Relaxed crystal structures

NiCu8 (I4/mmm), relaxed in r2SCAN:
{"group": "I4/mmm", "cell": {"a": 7.557, "c": 3.56}, "sites": [["Ni", "2a", 0, 0, 0], ["Cu", "8h", 0.3344, 0.3344, 0], ["Cu", "8i", 0.3321, 0, 0]]}

Ni3Pt4 (R3), relaxed in r2SCAN:
{"group": "R3", "cell": {"a": 7.075, "c": 6.581}, "sites": [["Ni", "9b", 0.0479, 0.2365, 0], ["Pt", "3a", 0, 0, 0.3213], ["Pt", "9b", 0.138, 0.7096, 0.3384]]}

Ni3Pt4 (R3), no spin, relaxed in r2SCAN:
{"group": "R3", "cell": {"a": 7.053, "c": 6.514}, "sites": [["Ni", "9b", 0.0464, 0.2361, 0], ["Pt", "3a", 0, 0, 0.3192], ["Pt", "9b", 0.1421, 0.7148, 0.3382]]}

Ni3Pt4 (R3), relaxed in PBEsol:
{"group": "R3", "cell": {"a": 7.028, "c": 6.501}, "sites": [["Ni", "9b", 0.046, 0.2364, 0], ["Pt", "3a", 0, 0, 0.3193], ["Pt", "9b", 0.1423, 0.7149, 0.3385]]}

LaSe (Fm-3m), relaxed in PBEsol:
{"group": "Fm-3m", "cell": {"a": 6.019}, "sites": [["La", "4a", 0, 0, 0], ["Se", "4b", 0.5, 0.5, 0.5]]}

Ni3Ir2 (R-3m), relaxed in r2SCAN:
{"group": "R-3m", "cell": {"a": 2.631, "c": 31.076}, "sites": [["Ni", "3a", 0, 0, 0], ["Ni", "6c", 0, 0, 0.1979], ["Ir", "6c", 0, 0, 0.4011]]}

Ni3Ir2 (C2/m), relaxed in r2SCAN:
{"group": "I2/m", "cell": {"a": 5.699, "b": 3.636, "c": 5.812, "beta": 91.61}, "sites": [["Ni", "2a", 0, 0, 0], ["Ni", "4i", 0.3951, 0, 0.7993], ["Ir", "4i", 0.1988, 0, 0.4012]]}

Ni3Ir2 (R-3m), no spin, relaxed in r2SCAN:
{"group": "R-3m", "cell": {"a": 2.632, "c": 30.554}, "sites": [["Ni", "3a", 0, 0, 0], ["Ni", "6c", 0, 0, 0.1982], ["Ir", "6c", 0, 0, 0.4011]]}

NiIr3 (I4/mmm), relaxed in r2SCAN:
{"group": "I4/mmm", "cell": {"a": 3.769, "c": 7.561}, "sites": [["Ni", "2a", 0, 0, 0], ["Ir", "2b", 0, 0, 0.5], ["Ir", "4d", 0, 0.5, 0.25]]}

NiIr3 (I4/mmm), no spin, relaxed in r2SCAN:
{"group": "I4/mmm", "cell": {"a": 3.756, "c": 7.583}, "sites": [["Ni", "2a", 0, 0, 0], ["Ir", "2b", 0, 0, 0.5], ["Ir", "4d", 0, 0.5, 0.25]]}

NiCu8 (P-3m1), relaxed in r2SCAN:
{"group": "P-3m1", "cell": {"a": 2.516, "c": 18.559}, "sites": [["Ni", "1a", 0, 0, 0], ["Cu", "2d", "1/3", "2/3", 0.1089], ["Cu", "2d", "1/3", "2/3", 0.7796], ["Cu", "2c", 0, 0, 0.3322], ["Cu", "2d", "1/3", "2/3", 0.4441]]}
